Relaxed structures: P63/mmc C(0001) on I-42m Cu2ZnGeSe4(101)

13 cells of C(0001) on 2 of Cu2ZnGeSe4(101), with [4-510] along [11-1]; the film is strained by +5.0% and −2.9% in the plane and +0.3% along its normal. The learned potential PET-MAD placed the film on the substrate, for up to three pairs of terminations. DFT then relaxed up to 6 Å on each side of the interface, with the rest of the substrate held and the rest of the film rigid, and the same atoms of each slab alone.

The strained slab of P63/mmc C(0001) alone (C104), relaxed in r2SCAN+rVV10:
104
Lattice="-2.7807 6.2238 0 -8.3422 -6.2238 0 0 0 24" pbc="T T F"
C -8.13 -4.65 6.98
C -5.777 -4.174 6.978
C -7.124 -3.684 6.98
C -4.773 -3.204 6.98
C -9.84 -2.736 6.979
C -7.487 -2.257 6.984
C -8.835 -1.769 6.98
C -5.138 -1.777 6.982
C -6.485 -1.288 6.982
C -2.782 -1.303 6.979
C -4.129 -0.813 6.981
C -9.201 -0.343 6.983
C -1.777 -0.334 6.981
C -10.549 0.146 6.981
C -6.846 0.14 6.978
C -8.195 0.623 6.982
C -4.494 0.613 6.98
C -5.839 1.106 6.981
C -2.141 1.093 6.983
C -3.489 1.58 6.981
C -1.136 2.061 6.981
C -6.206 2.531 6.982
C -3.85 3.007 6.981
C -5.198 3.495 6.98
C -2.846 3.975 6.98
C -3.21 5.402 6.982
C -7.034 -3.568 10.378
C -8.383 -3.079 10.379
C -4.683 -3.091 10.379
C -6.029 -2.602 10.378
C -3.677 -2.124 10.379
C -8.744 -1.651 10.378
C -10.092 -1.163 10.378
C -6.391 -1.175 10.379
C -7.739 -0.685 10.378
C -4.04 -0.698 10.378
C -5.386 -0.207 10.379
C -1.687 -0.218 10.378
C -10.462 0.262 10.378
C -3.035 0.272 10.378
C -8.107 0.74 10.377
C -0.685 0.751 10.378
C -9.456 1.228 10.379
C -5.754 1.218 10.378
C -7.102 1.707 10.376
C -3.399 1.699 10.378
C -4.748 2.186 10.379
C -1.046 2.178 10.378
C -2.394 2.666 10.378
C -5.109 3.613 10.377
C -2.755 4.092 10.378
C -4.104 4.579 10.377
C -8.123 -4.658 13.737
C -5.77 -4.179 13.737
C -7.119 -3.691 13.737
C -4.766 -3.212 13.737
C -9.834 -2.743 13.737
C -7.481 -2.264 13.737
C -8.83 -1.776 13.737
C -5.128 -1.786 13.737
C -6.477 -1.297 13.737
C -2.775 -1.307 13.737
C -4.124 -0.818 13.737
C -9.192 -0.349 13.737
C -1.772 -0.34 13.737
C -10.541 0.139 13.737
C -6.839 0.13 13.737
C -8.189 0.618 13.737
C -4.486 0.608 13.737
C -5.836 1.097 13.737
C -2.133 1.087 13.737
C -3.483 1.576 13.737
C -1.13 2.054 13.737
C -6.198 2.523 13.737
C -3.845 3.002 13.737
C -5.194 3.491 13.737
C -2.841 3.969 13.737
C -3.203 5.396 13.737
C -7.031 -3.562 17.312
C -8.38 -3.074 17.312
C -4.678 -3.084 17.312
C -6.027 -2.595 17.312
C -3.674 -2.116 17.312
C -8.742 -1.647 17.312
C -10.091 -1.159 17.312
C -6.389 -1.169 17.312
C -7.738 -0.68 17.312
C -4.036 -0.69 17.312
C -5.385 -0.201 17.312
C -1.683 -0.211 17.312
C -10.453 0.268 17.312
C -3.033 0.278 17.312
C -8.1 0.746 17.312
C -0.679 0.756 17.312
C -9.45 1.235 17.312
C -5.747 1.225 17.312
C -7.097 1.714 17.312
C -3.395 1.704 17.312
C -4.744 2.193 17.312
C -1.042 2.183 17.312
C -2.391 2.671 17.312
C -5.106 3.619 17.312
C -2.753 4.098 17.312
C -4.102 4.586 17.312

The interface (C104Cu20Ge10Se40Zn10), relaxed in r2SCAN+rVV10:
184
Lattice="-2.7807 6.2238 0 -8.3422 -6.2238 0 0 0 51.2" pbc="T T F"
Se -7.174 -0.746 6.644
Se -1.613 -0.746 6.644
Se -9.663 -3.108 7.65
Se -6.882 3.115 7.65
Ge -7.936 1.028 7.764
Ge -2.374 1.028 7.764
Cu -5.574 -1.332 8.367
Cu -2.793 4.892 8.367
Se -9.816 0.586 9.096
Se -4.255 0.586 9.096
Zn -8.346 -3.601 9.673
Zn -5.566 2.623 9.673
Se -6.888 -1.761 10.335
Se -4.108 4.463 10.335
Cu -8.357 0.043 10.931
Cu -2.796 0.043 10.931
Se -6.967 1.877 11.597
Se -1.405 1.877 11.597
Ge -5.561 -2.473 12.195
Ge -2.781 3.751 12.195
Se -9.759 -0.576 12.772
Se -4.198 -0.576 12.772
Cu -8.342 -4.964 13.439
Cu -5.561 1.26 13.439
Se -6.925 -3.152 14.058
Se -4.144 3.072 14.058
Zn -8.342 -1.231 14.683
Zn -2.781 -1.231 14.683
Se -6.925 0.69 15.308
Se -1.363 0.69 15.308
Cu -5.561 -3.721 15.927
Cu -2.781 2.502 15.927
Se -9.759 -1.885 16.594
Se -4.198 -1.885 16.594
Ge -8.342 -6.212 17.171
Ge -5.561 0.012 17.171
Se -6.979 -4.315 17.747
Se -4.198 1.909 17.747
Cu -8.342 -2.479 18.415
Cu -5.561 3.745 18.415
Se -6.925 -0.667 19.034
Se -1.363 -0.667 19.034
Zn -8.342 1.254 19.658
Zn -2.781 1.254 19.658
Se -9.706 -3.049 20.283
Se -4.144 -3.049 20.283
Cu -5.561 -1.237 20.902
Cu -2.781 4.987 20.902
Se -9.759 0.6 21.569
Se -4.198 0.6 21.569
Ge -8.342 -3.727 22.146
Ge -5.561 2.497 22.146
Se -6.979 -1.83 22.723
Se -4.198 4.393 22.723
Cu -8.342 0.006 23.39
Cu -2.781 0.006 23.39
Se -6.925 1.818 24.009
Se -1.363 1.818 24.009
Zn -5.561 -2.485 24.634
Zn -2.781 3.739 24.634
Se -9.706 -0.564 25.259
Se -4.144 -0.564 25.259
Cu -8.399 -5.016 25.932
Cu -5.617 1.209 25.931
Se -6.968 -3.187 26.535
Se -4.186 3.038 26.536
Ge -8.335 -1.303 27.1
Ge -2.774 -1.302 27.1
Se -7.061 0.662 27.759
Se -1.501 0.662 27.759
Cu -5.896 -3.853 28.57
Cu -3.112 2.376 28.573
Se -9.822 -1.948 28.89
Se -4.265 -1.947 28.886
Zn -7.926 -5.879 29.264
Zn -5.146 0.345 29.267
Cu -8.17 -3.038 29.967
Cu -5.395 3.186 29.962
Se -6.691 -4.525 30.707
Se -3.914 1.704 30.708
C -8.536 -2.83 34.041
C -6.182 -2.351 34.047
C -9.885 -2.343 34.033
C -7.53 -1.863 34.043
C -3.83 -1.873 34.041
C -5.177 -1.382 34.041
C -10.251 -0.916 34.035
C -2.827 -0.904 34.04
C -7.898 -0.437 34.044
C -5.544 0.044 34.045
C -6.893 0.53 34.043
C -3.188 0.523 34.049
C -0.837 1 34.038
C -2.184 1.491 34.04
C -7.258 1.956 34.048
C -6.252 2.922 34.045
C -2.551 2.916 34.038
C -3.899 3.401 34.043
C -4.261 4.828 34.036
C -3.257 5.796 34.033
C -6.828 -4.747 34.065
C -8.175 -4.257 34.051
C -5.825 -3.779 34.059
C -9.246 0.05 34.05
C -4.537 1.009 34.056
C -4.904 2.435 34.053
C -7.834 -5.752 37.441
C -6.827 -4.786 37.443
C -7.191 -3.36 37.444
C -8.538 -2.87 37.441
C -4.84 -2.881 37.444
C -6.188 -2.391 37.444
C -3.834 -1.915 37.442
C -8.901 -1.443 37.441
C -10.248 -0.954 37.44
C -6.547 -0.964 37.444
C -7.895 -0.475 37.444
C -4.197 -0.488 37.442
C -5.543 0.005 37.444
C -1.844 -0.008 37.439
C -3.192 0.479 37.44
C -8.26 0.951 37.444
C -0.839 0.96 37.439
C -5.905 1.432 37.444
C -7.254 1.917 37.444
C -3.553 1.907 37.44
C -4.899 2.399 37.441
C -1.202 2.387 37.439
C -2.549 2.876 37.438
C -5.266 3.824 37.441
C -2.911 4.303 37.438
C -4.259 4.79 37.439
C -6.74 -4.663 40.801
C -8.089 -4.175 40.801
C -5.736 -3.696 40.801
C -8.451 -2.748 40.801
C -9.8 -2.26 40.801
C -6.098 -2.27 40.801
C -7.448 -1.781 40.801
C -3.745 -1.791 40.801
C -5.095 -1.302 40.801
C -10.162 -0.833 40.801
C -2.742 -0.824 40.801
C -7.809 -0.355 40.801
C -9.159 0.134 40.801
C -5.457 0.124 40.801
C -6.806 0.613 40.801
C -3.104 0.603 40.801
C -4.453 1.091 40.801
C -0.751 1.082 40.801
C -2.1 1.57 40.801
C -7.168 2.039 40.801
C -4.815 2.518 40.801
C -6.164 3.006 40.801
C -2.462 2.997 40.801
C -3.811 3.485 40.801
C -4.173 4.912 40.801
C -3.169 5.879 40.801
C -7.832 -5.759 44.376
C -6.828 -4.792 44.376
C -7.19 -3.366 44.376
C -8.539 -2.877 44.376
C -4.837 -2.887 44.376
C -6.186 -2.398 44.376
C -3.833 -1.919 44.376
C -8.902 -1.451 44.376
C -10.251 -0.962 44.376
C -6.548 -0.972 44.376
C -7.898 -0.483 44.376
C -4.196 -0.493 44.376
C -5.545 -0.004 44.376
C -1.843 -0.014 44.376
C -3.192 0.475 44.376
C -8.26 0.943 44.376
C -0.839 0.953 44.376
C -5.907 1.422 44.376
C -7.256 1.911 44.376
C -3.554 1.901 44.376
C -4.903 2.39 44.376
C -1.201 2.38 44.376
C -2.55 2.868 44.376
C -5.265 3.816 44.376
C -2.912 4.295 44.376
C -4.261 4.783 44.376
